Relaxed structures: I4/mmm Pt2Si(101) on I-43d Bi4Ge3O12(110)

11 cells of Pt2Si(101) on 2 of Bi4Ge3O12(110), with [1-2-1] along [001]; the film is strained by +1.8% and −1.6% in the plane and +0.1% along its normal. The learned potential PET-MAD placed the film on the substrate, for up to three pairs of terminations. DFT then relaxed up to 6 Å on each side of the interface, with the rest of the substrate held and the rest of the film rigid, and the same atoms of each slab alone.

The interface (40 Bi, 30 Ge, 120 O, 88 Pt and 44 Si atoms), relaxed in r2SCAN+rVV10:
322
Lattice="6.0437 8.5471 0 -12.0874 8.5471 0 0 0 44.8" pbc="T T F"
O -10.353 8.081 7.149
O -1.287 8.081 7.149
Bi -3.993 5.189 7.175
Bi -7.015 13.736 7.175
O -0.347 1.881 7.395
O -3.369 10.428 7.395
O -8.319 12.121 7.373
O 0.747 12.121 7.373
O -5.094 7.096 7.66
O 3.972 7.096 7.66
Bi -8.458 7.351 7.782
Bi 0.608 7.351 7.782
O -7.598 9.264 8.048
O 1.467 9.264 8.048
Ge -0.754 3.341 8.105
O -2.403 3.804 8.133
Ge -3.775 11.889 8.105
O -5.425 12.351 8.133
O 0.282 4.64 8.497
Ge -8.303 10.783 8.515
Ge 0.762 10.783 8.515
O -2.74 13.187 8.497
Bi -11.369 8.974 8.704
Bi -2.303 8.974 8.704
O -9.983 10.585 9.013
O -0.918 10.585 9.013
O -4.206 5.429 9.289
O -7.228 13.976 9.289
Ge -5.346 6.842 9.379
Ge 3.72 6.842 9.379
O -9.562 7.616 9.633
O -0.497 7.616 9.633
O -7.016 6.434 9.652
O 2.05 6.434 9.652
O -7.473 11.208 10.03
O 1.593 11.208 10.03
Bi 1.54 4.257 10.293
Bi -1.481 12.804 10.293
O -0.164 2.74 10.543
Bi -2.911 4.168 10.547
O -3.186 11.287 10.543
Bi -5.933 12.715 10.547
O -4.9 7.857 10.726
O 4.165 7.857 10.726
Ge -0.712 6.901 11.215
Ge -3.733 15.449 11.215
O -2.402 6.498 11.401
O -5.423 15.045 11.401
O 0.082 5.369 11.492
Bi -7.067 9.255 11.483
Bi 1.999 9.255 11.483
O -2.94 13.916 11.492
O -2.504 2.21 11.884
O -4.464 4.797 11.916
O -5.525 10.757 11.884
O -7.486 13.344 11.916
Ge -0.755 2.137 12.1
Ge -3.777 10.684 12.1
O -9.16 8.079 12.341
O -0.094 8.079 12.341
O -0.094 0.56 12.5
O -3.116 9.107 12.5
O 2.07 4.037 12.741
Bi -4.026 7.127 12.71
Bi 5.039 7.127 12.71
O -0.952 12.584 12.741
O -8.114 10.545 12.91
O 0.952 10.545 12.91
Ge -5.288 3.739 13.026
Ge -8.31 12.286 13.026
O -6.138 8.455 13.31
O 2.927 8.455 13.31
O -0.559 3.107 13.55
O -3.581 11.654 13.55
Bi 0.507 4.978 13.951
Bi -10.07 9.251 13.951
Bi -1.005 9.251 13.951
Bi -2.515 13.525 13.951
O -2.07 7.381 14.351
O -5.092 15.928 14.351
O -4.627 4.181 14.591
O -7.649 12.728 14.591
Ge -6.799 8.013 14.876
Ge 2.266 8.013 14.876
O -6.603 6.272 14.991
O 2.463 6.272 14.991
Bi -2.515 2.853 15.191
O -8.506 8.31 15.161
O 0.559 8.31 15.161
Bi -5.537 11.4 15.191
O -1.605 4.834 15.401
O -4.627 13.381 15.401
O 1.417 3.806 15.561
O -1.605 12.353 15.561
Ge -2.266 6.41 15.801
Ge -5.288 14.957 15.801
O -5.95 9.014 16.042
O 3.116 9.014 16.042
O -3.973 6.508 16.201
O -6.995 15.055 16.201
Bi -5.537 4.99 16.411
Bi 3.528 4.99 16.411
O -10.482 9.708 16.442
O -1.417 9.708 16.442
O -0.951 2.276 16.611
O -3.973 10.823 16.611
Ge 0.756 2.671 16.727
Ge -2.266 11.218 16.727
O -3.581 3.442 17.012
O -6.603 11.989 17.012
O -1.417 6.919 17.251
O -4.439 15.466 17.251
Bi -9.074 8.547 17.652
Bi -4.541 8.547 17.652
Bi -0.008 8.547 17.652
Bi 4.524 8.547 17.652
O -5.95 6.919 18.052
O 3.116 6.919 18.052
O 0.952 3.442 18.292
O -2.07 11.989 18.292
Ge -3.777 2.671 18.577
Ge -6.799 11.218 18.577
O -8.506 10.823 18.692
O 0.559 10.823 18.692
Bi -1.005 4.99 18.892
O -5.95 9.708 18.862
O 3.116 9.708 18.862
Bi -4.026 13.537 18.892
O -8.506 6.508 19.102
O 0.559 6.508 19.102
O -10.482 9.014 19.262
O -1.417 9.014 19.262
Ge -6.807 6.422 19.509
Ge 2.257 6.438 19.508
O -3.088 3.825 19.678
O -6.212 12.405 19.711
O -6.146 4.815 19.814
O 2.924 4.841 19.891
Bi -10.082 11.377 20.101
Bi -1.006 11.369 20.107
O 5.129 8.319 20.196
O -2.03 6.275 20.316
O -3.956 8.246 20.253
O -5.113 14.806 20.287
Ge -11.303 7.996 20.444
Ge -2.231 8.01 20.459
O 0.015 4.274 20.683
O -3.03 12.844 20.716
O 2.525 7.394 20.947
O -6.517 7.269 21.021
Bi -4.159 5.033 21.143
Bi -7.2 13.538 21.261
Bi 3.508 9.266 21.378
Bi -5.517 9.179 21.501
O 0.948 11.684 21.681
O -8.214 11.703 21.906
O -10.594 8.379 22.019
O -1.557 8.462 22.014
Ge -0.689 3.821 22.206
Ge -3.755 12.3 22.205
O -0.29 2.125 22.32
O -2.484 3.879 22.331
O -3.442 10.586 22.286
O -5.553 12.413 22.33
Bi 0.586 7.11 22.835
O -7.68 9.062 22.822
O 1.527 9.198 22.849
Bi -8.448 6.972 22.887
O 4.425 8.3 23.078
Ge 0.9 10.796 23.209
O -4.733 8.318 23.322
Ge -8.221 10.653 23.335
O -4.409 5.59 23.448
O -0.366 4.92 23.518
O -3.39 13.323 23.565
Bi -11.47 9.308 23.737
O -0.756 10.856 23.729
Bi -2.279 9.396 23.816
O -7.188 14.341 23.84
O 2.217 6.51 24.049
O -9.818 10.64 24.004
Ge 3.81 7.178 24.312
Bi -2.651 4.668 24.373
O -6.903 6.63 24.436
Ge -5.115 6.954 24.375
O -4.116 2.962 24.492
O -9.851 7.414 24.519
O -0.665 7.799 24.452
Bi -5.716 12.983 24.48
O -7.055 11.186 24.586
Si -9.82 7.088 26.125
Pt -0.102 7.553 26.411
Pt -7.739 6.005 26.497
Pt 3.745 8.333 26.509
Pt -6.606 9.977 26.472
Pt 0.993 11.43 26.477
Pt -3.998 6.824 26.562
Pt 2.689 4.532 26.739
Pt -2.84 10.678 26.712
Pt -1.255 3.737 26.794
Pt -10.53 9.243 26.861
Pt -5.383 14.065 26.992
Si 1.507 9.114 27.118
Si -0.696 1.431 27.217
Si 0.444 5.336 27.202
Si -6.168 7.645 27.247
Si -2.288 8.375 27.215
Si -8.772 10.763 27.25
Si -1.133 12.237 27.174
Si 4.327 6.119 27.309
Si -3.473 4.475 27.377
Si -4.985 11.53 27.358
Pt -2.898 2.059 28.124
Pt -1.799 6.116 28.147
Pt 2.029 6.88 28.141
Pt -8.307 8.354 28.078
Pt -0.601 9.927 28.116
Pt 0.984 3.014 28.175
Pt -5.615 5.24 28.155
Pt -4.55 9.17 28.174
Pt -7.175 12.326 28.174
Pt -3.237 13.076 28.163
Pt -6.182 16.275 28.227
Pt 0.389 5.287 29.749
Pt -6.187 7.581 29.744
Pt -2.338 8.4 29.728
Pt 1.504 9.136 29.747
Pt -8.912 10.694 29.721
Pt -3.969 15.375 29.724
Pt -0.696 1.424 29.765
Pt -3.428 4.473 29.779
Pt 4.239 6.082 29.769
Pt -5.049 11.521 29.784
Pt -1.199 12.227 29.772
Si -8.388 8.389 30.525
Si -2.898 2.172 30.567
Si 0.969 2.969 30.567
Si -5.641 5.288 30.579
Si -1.794 6.086 30.567
Si 2.048 6.846 30.57
Si -4.544 9.176 30.581
Si -0.683 9.947 30.559
Si -7.289 12.286 30.578
Si -3.406 13.093 30.553
Si -6.161 16.172 30.586
Pt -1.244 3.765 31.384
Pt 2.602 4.542 31.384
Pt -7.837 6.096 31.384
Pt -3.991 6.873 31.384
Pt -0.145 7.65 31.384
Pt 3.701 8.427 31.384
Pt -10.584 9.204 31.384
Pt -6.738 9.981 31.384
Pt -2.892 10.758 31.384
Pt 0.954 11.535 31.384
Pt -5.639 13.866 31.384
Pt -2.927 2.304 33.024
Pt 0.919 3.081 33.024
Pt -5.674 5.412 33.024
Pt -1.828 6.189 33.024
Pt 2.018 6.966 33.024
Pt -8.421 8.52 33.024
Pt -4.575 9.297 33.024
Pt -0.73 10.074 33.024
Pt -7.323 12.405 33.024
Pt -3.477 13.182 33.024
Pt -6.224 16.29 33.024
Si -1.282 3.889 33.827
Si 2.564 4.666 33.827
Si -7.875 6.22 33.827
Si -4.029 6.997 33.827
Si -0.183 7.774 33.827
Si 3.663 8.551 33.827
Si -10.622 9.328 33.827
Si -6.776 10.105 33.827
Si -2.93 10.882 33.827
Si 0.916 11.659 33.827
Si -5.677 13.99 33.827
Pt -0.741 1.592 34.665
Pt -3.488 4.7 34.665
Pt 0.358 5.477 34.665
Pt 4.204 6.254 34.665
Pt -6.235 7.808 34.665
Pt -2.389 8.585 34.665
Pt 1.457 9.362 34.665
Pt -8.982 10.916 34.665
Pt -5.137 11.693 34.665
Pt -1.291 12.47 34.665
Pt -4.038 15.578 34.665
Pt -1.317 3.894 36.235
Pt 2.529 4.671 36.235
Pt -7.91 6.225 36.235
Pt -4.064 7.002 36.235
Pt -0.218 7.779 36.235
Pt 3.628 8.556 36.235
Pt -10.657 9.333 36.235
Pt -6.811 10.11 36.235
Pt -2.965 10.887 36.235
Pt 0.88 11.664 36.235
Pt -5.713 13.995 36.235
Si -0.773 1.52 37.202
Si -3.52 4.628 37.202
Si 0.326 5.405 37.202
Si 4.172 6.182 37.202
Si -6.267 7.736 37.202
Si -2.421 8.513 37.202
Si 1.425 9.29 37.202
Si -9.014 10.844 37.202
Si -5.168 11.621 37.202
Si -1.322 12.398 37.202
Si -4.069 15.506 37.202
Pt -2.965 2.322 37.671
Pt 0.881 3.099 37.671
Pt -5.712 5.43 37.671
Pt -1.866 6.207 37.671
Pt 1.98 6.984 37.671
Pt -8.459 8.538 37.671
Pt -4.613 9.315 37.671
Pt -0.767 10.092 37.671
Pt -7.361 12.423 37.671
Pt -3.514 13.2 37.671
Pt -6.262 16.308 37.671

The strained slab of I4/mmm Pt2Si(101) alone (88 Pt and 44 Si atoms), relaxed in r2SCAN+rVV10:
132
Lattice="6.0437 8.5471 0 -12.0874 8.5471 0 0 0 24" pbc="T T F"
Pt -1.174 3.756 6.52
Pt 2.672 4.533 6.52
Pt -7.767 6.087 6.52
Pt -3.921 6.864 6.52
Pt -0.075 7.641 6.52
Pt 3.771 8.418 6.521
Pt -10.514 9.194 6.52
Pt -6.668 9.972 6.52
Pt -2.822 10.749 6.521
Pt 1.024 11.526 6.52
Pt -5.569 13.857 6.52
Si -0.621 1.45 7.028
Si -3.368 4.558 7.029
Si 0.477 5.335 7.028
Si 4.324 6.112 7.028
Si -6.116 7.666 7.028
Si -2.27 8.443 7.028
Si 1.577 9.22 7.028
Si -8.863 10.774 7.028
Si -5.017 11.551 7.028
Si -1.17 12.328 7.028
Si -3.918 15.436 7.029
Pt -2.827 2.194 7.954
Pt 1.019 2.971 7.954
Pt -5.574 5.302 7.954
Pt -1.728 6.079 7.954
Pt 2.118 6.856 7.954
Pt -8.321 8.41 7.954
Pt -4.475 9.187 7.954
Pt -0.629 9.964 7.954
Pt -7.222 12.295 7.954
Pt -3.376 13.072 7.954
Pt -6.123 16.18 7.954
Pt -0.665 1.395 9.539
Pt -3.412 4.503 9.538
Pt 0.434 5.28 9.538
Pt 4.279 6.057 9.538
Pt -6.16 7.611 9.538
Pt -2.314 8.388 9.538
Pt 1.532 9.165 9.538
Pt -8.907 10.719 9.538
Pt -5.061 11.496 9.538
Pt -1.215 12.273 9.538
Pt -3.962 15.381 9.539
Si -2.869 2.196 10.373
Si 0.977 2.973 10.373
Si -5.617 5.304 10.373
Si -1.77 6.081 10.373
Si 2.075 6.858 10.373
Si -8.364 8.412 10.373
Si -4.518 9.189 10.373
Si -0.672 9.966 10.373
Si -7.265 12.297 10.373
Si -3.419 13.074 10.373
Si -6.166 16.182 10.373
Pt -1.228 3.781 11.183
Pt 2.618 4.558 11.183
Pt -7.821 6.112 11.183
Pt -3.975 6.889 11.183
Pt -0.129 7.666 11.183
Pt 3.717 8.443 11.183
Pt -10.568 9.22 11.183
Pt -6.722 9.997 11.183
Pt -2.876 10.774 11.183
Pt 0.97 11.551 11.183
Pt -5.623 13.882 11.183
Pt -2.912 2.32 12.823
Pt 0.934 3.097 12.823
Pt -5.659 5.428 12.823
Pt -1.813 6.205 12.823
Pt 2.033 6.982 12.823
Pt -8.406 8.536 12.823
Pt -4.56 9.313 12.823
Pt -0.714 10.09 12.823
Pt -7.307 12.421 12.823
Pt -3.461 13.198 12.823
Pt -6.208 16.306 12.823
Si -1.266 3.905 13.626
Si 2.58 4.682 13.626
Si -7.859 6.236 13.626
Si -4.013 7.013 13.626
Si -0.167 7.79 13.626
Si 3.678 8.567 13.626
Si -10.607 9.344 13.626
Si -6.761 10.121 13.626
Si -2.915 10.898 13.626
Si 0.931 11.675 13.626
Si -5.662 14.006 13.626
Pt -0.726 1.607 14.464
Pt -3.473 4.715 14.464
Pt 0.373 5.492 14.464
Pt 4.219 6.269 14.464
Pt -6.22 7.823 14.464
Pt -2.374 8.6 14.464
Pt 1.472 9.377 14.464
Pt -8.967 10.931 14.464
Pt -5.121 11.708 14.464
Pt -1.275 12.485 14.464
Pt -4.022 15.594 14.464
Pt -1.302 3.91 16.034
Pt 2.544 4.687 16.034
Pt -7.895 6.241 16.034
Pt -4.049 7.018 16.034
Pt -0.203 7.795 16.034
Pt 3.643 8.572 16.034
Pt -10.642 9.349 16.034
Pt -6.796 10.126 16.034
Pt -2.95 10.903 16.034
Pt 0.896 11.68 16.034
Pt -5.697 14.011 16.034
Si -0.757 1.535 17.001
Si -3.504 4.643 17.001
Si 0.342 5.42 17.001
Si 4.188 6.197 17.001
Si -6.251 7.751 17.001
Si -2.406 8.528 17.001
Si 1.44 9.305 17.001
Si -8.999 10.86 17.001
Si -5.153 11.637 17.001
Si -1.307 12.414 17.001
Si -4.054 15.521 17.001
Pt -2.949 2.338 17.47
Pt 0.897 3.115 17.47
Pt -5.697 5.446 17.47
Pt -1.851 6.223 17.47
Pt 1.995 7 17.47
Pt -8.444 8.554 17.47
Pt -4.598 9.331 17.47
Pt -0.752 10.108 17.47
Pt -7.345 12.439 17.47
Pt -3.499 13.216 17.47
Pt -6.246 16.324 17.47

The interface (40 Bi, 30 Ge, 120 O, 88 Pt and 44 Si atoms), relaxed in r2SCAN+rVV10:
322
Lattice="6.0437 8.5471 0 -12.0874 8.5471 0 0 0 44.8" pbc="T T F"
O -0.522 5.05 6.733
O -3.544 13.597 6.733
O -7.763 11.281 7.246
O 1.303 11.281 7.246
Bi -5.965 10.023 7.273
Bi 3.101 10.023 7.273
O -0.042 2.118 7.618
O -3.064 10.665 7.618
Ge -0.662 3.753 7.841
Ge -3.684 12.3 7.841
Bi -8.584 6.662 8.164
Bi 0.481 6.662 8.164
O -2.263 3.193 8.412
O -5.285 11.74 8.412
O -4.733 8.471 8.55
O 4.332 8.471 8.55
O -7.407 9.155 8.668
O 1.658 9.155 8.668
Ge -8.295 10.718 8.794
Ge 0.77 10.718 8.794
O 0.114 4.722 9.168
O -9.969 10.768 9.214
O -0.903 10.768 9.214
O -2.908 13.269 9.168
Bi 0.384 0.941 9.329
O -4.045 5.794 9.274
O -6.779 6.306 9.335
O 2.286 6.306 9.335
Bi -2.638 9.488 9.329
O -7.066 14.341 9.274
Ge -5.174 7.072 9.539
Ge 3.891 7.072 9.539
O -9.667 7.506 9.827
O -0.602 7.506 9.827
O -7.663 11.444 10.27
O 1.403 11.444 10.27
Bi -3.069 4.375 10.499
Bi -6.091 12.922 10.499
Bi 1.683 4.273 10.654
Bi -1.339 12.82 10.654
O 0.12 2.567 10.91
O -2.902 11.114 10.91
O -5.152 7.711 11.191
O 3.914 7.711 11.191
Ge -0.724 6.911 11.489
Ge -3.746 15.458 11.489
O -2.399 6.494 11.724
O -5.42 15.042 11.724
O 0.231 5.469 11.811
Bi -7.014 9.281 11.783
Bi 2.051 9.281 11.783
O -2.791 14.016 11.811
O -2.442 2.236 11.979
O -5.464 10.783 11.979
O -4.487 4.805 12.181
O -7.509 13.352 12.181
Ge -0.755 2.137 12.397
Ge -3.777 10.684 12.397
O -9.16 8.079 12.637
O -0.094 8.079 12.637
O -0.094 0.56 12.797
O -3.116 9.107 12.797
O 2.07 4.037 13.037
Bi -4.026 7.127 13.006
Bi 5.039 7.127 13.006
O -0.952 12.584 13.037
O -8.114 10.545 13.206
O 0.952 10.545 13.206
Ge -5.288 3.739 13.322
Ge -8.31 12.286 13.322
O -6.138 8.455 13.607
O 2.927 8.455 13.607
O -0.559 3.107 13.847
O -3.581 11.654 13.847
Bi 0.507 4.978 14.247
Bi -10.07 9.251 14.247
Bi -1.005 9.251 14.247
Bi -2.515 13.525 14.247
O -2.07 7.381 14.647
O -5.092 15.928 14.647
O -4.627 4.181 14.887
O -7.649 12.728 14.887
Ge -6.799 8.013 15.172
Ge 2.266 8.013 15.172
O -6.603 6.272 15.288
O 2.463 6.272 15.288
Bi -2.515 2.853 15.488
O -8.506 8.31 15.457
O 0.559 8.31 15.457
Bi -5.537 11.4 15.488
O -1.605 4.834 15.698
O -4.627 13.381 15.698
O 1.417 3.806 15.857
O -1.605 12.353 15.857
Ge -2.266 6.41 16.098
Ge -5.288 14.957 16.098
O -5.95 9.014 16.338
O 3.116 9.014 16.338
O -3.973 6.508 16.497
O -6.995 15.055 16.497
Bi -5.537 4.99 16.707
Bi 3.528 4.99 16.707
O -10.482 9.708 16.738
O -1.417 9.708 16.738
O -0.951 2.276 16.907
O -3.973 10.823 16.907
Ge 0.756 2.671 17.023
Ge -2.266 11.218 17.023
O -3.581 3.442 17.308
O -6.603 11.989 17.308
O -1.417 6.919 17.548
O -4.439 15.466 17.548
Bi -9.074 8.547 17.948
Bi -4.541 8.547 17.948
Bi -0.008 8.547 17.948
Bi 4.524 8.547 17.948
O -5.95 6.919 18.348
O 3.116 6.919 18.348
O 0.952 3.442 18.588
O -2.07 11.989 18.588
Ge -3.777 2.671 18.873
Ge -6.799 11.218 18.873
O -8.506 10.823 18.989
O 0.559 10.823 18.989
Bi -1.005 4.99 19.189
O -5.95 9.708 19.158
O 3.116 9.708 19.158
Bi -4.026 13.537 19.189
O -8.506 6.508 19.399
O 0.559 6.508 19.399
O -10.482 9.014 19.558
O -1.417 9.014 19.558
Ge -6.814 6.414 19.787
Ge 2.264 6.369 19.764
O -3.037 3.751 20.021
O -6.098 12.34 20.014
O 2.921 4.813 20.176
O -6.187 4.853 20.198
Bi 2.021 2.857 20.409
O 5.118 8.385 20.429
Bi -0.997 11.418 20.394
O -3.972 8.37 20.481
O -2.007 6.322 20.567
O -5.057 14.836 20.584
Ge -11.318 8.007 20.73
Ge -2.265 8.027 20.732
O -3.193 12.597 20.939
O -0.082 4.2 21
O 2.472 7.329 21.248
O -6.673 7.416 21.28
Bi -5.504 9.39 21.637
Bi 3.548 9.363 21.569
Bi -3.995 5.022 21.657
Bi -7.039 13.529 21.695
O -7.924 11.559 21.928
O 1.023 11.674 21.919
O -10.71 8.371 22.348
O -1.718 8.39 22.378
O 1.144 9.177 22.544
Ge -0.779 3.917 22.601
Bi 0.683 7.101 22.63
Ge -3.825 12.451 22.569
O -0.694 2.137 22.758
Bi -8.309 7.217 22.846
O -3.697 10.677 22.826
O -2.437 4.28 22.87
O -5.469 12.79 22.927
O 4.47 8.175 23.167
O -7.532 9.208 23.234
O -4.635 8.172 23.297
Ge 0.72 10.674 23.308
O -10.067 10.82 23.437
Ge -8.288 10.763 23.453
O -2.71 13.479 23.461
O -5.1 5.243 23.602
O 0.255 4.84 23.67
O 3.756 5.395 23.672
O -0.975 10.826 23.801
Bi 0.423 0.855 24.01
Bi -2.668 9.304 24.071
Ge 3.625 7.039 24.207
Ge -5.25 6.817 24.252
O 1.894 7.27 24.359
O -6.998 6.88 24.566
O 1.666 10.882 24.76
Bi 2.002 4.226 25.029
O -8.005 11.566 24.963
Bi -1.255 12.788 25.061
O -4.039 7.001 25.584
O 4.536 7.466 25.698
Si 1.353 10.821 26.385
Pt -6.986 11.411 26.877
Pt 1.203 2.158 27.017
Pt -4.354 8.725 27.003
Pt -3.133 12.248 27.019
Pt -5.726 15.215 27.01
Si -3.746 6.196 27.083
Pt -8.138 7.548 27.095
Pt -5.301 4.439 27.204
Pt -1.564 5.251 27.195
Pt -0.301 9.29 27.182
Pt 2.282 5.97 27.282
Si 4.007 7.596 27.321
Pt 3.305 9.95 27.317
Si -0.977 2.906 27.626
Si -10.313 8.397 27.572
Si -5.38 12.952 27.613
Si 0.054 6.893 27.651
Si -6.547 9.195 27.658
Si -2.536 10.015 27.652
Si -9.174 12.201 27.824
Si -1.489 13.843 27.819
Pt -0.439 0.477 28.485
Pt -5.805 6.844 28.499
Pt -2.18 7.617 28.451
Pt -7.519 13.789 28.541
Pt -3.202 3.677 28.637
Pt 0.614 4.406 28.636
Pt 1.763 8.298 28.608
Pt -8.691 9.899 28.555
Pt -4.875 10.77 28.591
Pt -3.724 14.509 28.594
Pt -0.951 11.494 28.651
Pt -3.757 5.972 30.14
Pt 0.032 6.76 30.149
Pt 3.925 7.511 30.146
Pt -10.365 8.293 30.129
Pt -2.689 9.86 30.142
Pt -1.024 2.804 30.154
Pt -6.517 9.075 30.153
Pt 1.184 10.613 30.169
Pt -9.256 12.189 30.209
Pt -5.424 12.975 30.185
Pt -1.552 13.772 30.208
Si -0.484 0.53 30.942
Si -2.14 7.542 30.929
Si -3.233 3.64 30.975
Si 0.587 4.424 31.003
Si -5.933 6.772 30.951
Si 1.716 8.318 30.973
Si -8.728 9.857 30.987
Si -4.879 10.644 30.992
Si -1.004 11.396 31.004
Si -7.626 13.781 30.972
Si -3.775 14.543 30.992
Pt 1.163 2.117 31.792
Pt -5.43 4.448 31.792
Pt -1.584 5.225 31.792
Pt 2.262 6.002 31.792
Pt -8.177 7.556 31.792
Pt -4.331 8.333 31.792
Pt -0.485 9.11 31.792
Pt 3.361 9.887 31.792
Pt -7.078 11.441 31.792
Pt -3.232 12.218 31.792
Pt -5.979 15.326 31.792
Pt -0.52 0.656 33.432
Pt -3.267 3.764 33.432
Pt 0.579 4.541 33.432
Pt -6.015 6.872 33.432
Pt -2.169 7.649 33.432
Pt 1.677 8.426 33.432
Pt -8.762 9.98 33.432
Pt -4.916 10.757 33.432
Pt -1.07 11.534 33.432
Pt -7.663 13.865 33.432
Pt -3.817 14.642 33.432
Si 1.125 2.241 34.235
Si -5.468 4.572 34.235
Si -1.622 5.349 34.235
Si 2.224 6.126 34.235
Si -8.215 7.68 34.235
Si -4.369 8.457 34.235
Si -0.523 9.234 34.235
Si 3.323 10.011 34.235
Si -7.116 11.565 34.235
Si -3.27 12.342 34.235
Si -6.018 15.45 34.235
Pt -1.081 3.052 35.074
Pt -3.829 6.16 35.074
Pt 0.017 6.937 35.074
Pt 3.863 7.714 35.074
Pt -10.422 8.491 35.074
Pt -6.576 9.268 35.074
Pt -2.73 10.045 35.074
Pt 1.116 10.822 35.074
Pt -9.323 12.376 35.074
Pt -5.477 13.153 35.074
Pt -1.631 13.93 35.074
Pt 1.09 2.246 36.644
Pt -5.503 4.577 36.644
Pt -1.657 5.354 36.644
Pt 2.189 6.131 36.644
Pt -8.251 7.685 36.644
Pt -4.404 8.462 36.644
Pt -0.558 9.239 36.644
Pt 3.287 10.016 36.644
Pt -7.152 11.57 36.644
Pt -3.306 12.347 36.644
Pt -6.053 15.455 36.644
Si -1.113 2.98 37.611
Si -3.86 6.088 37.611
Si -0.014 6.865 37.611
Si 3.832 7.642 37.611
Si -10.453 8.419 37.611
Si -6.607 9.196 37.611
Si -2.761 9.973 37.611
Si 1.085 10.75 37.611
Si -9.354 12.304 37.611
Si -5.508 13.081 37.611
Si -1.662 13.858 37.611
Pt -0.558 0.674 38.08
Pt -3.305 3.782 38.08
Pt 0.541 4.559 38.08
Pt -6.052 6.89 38.08
Pt -2.207 7.667 38.08
Pt 1.64 8.444 38.08
Pt -8.8 9.998 38.08
Pt -4.954 10.775 38.08
Pt -1.108 11.552 38.08
Pt -7.701 13.883 38.08
Pt -3.855 14.66 38.08
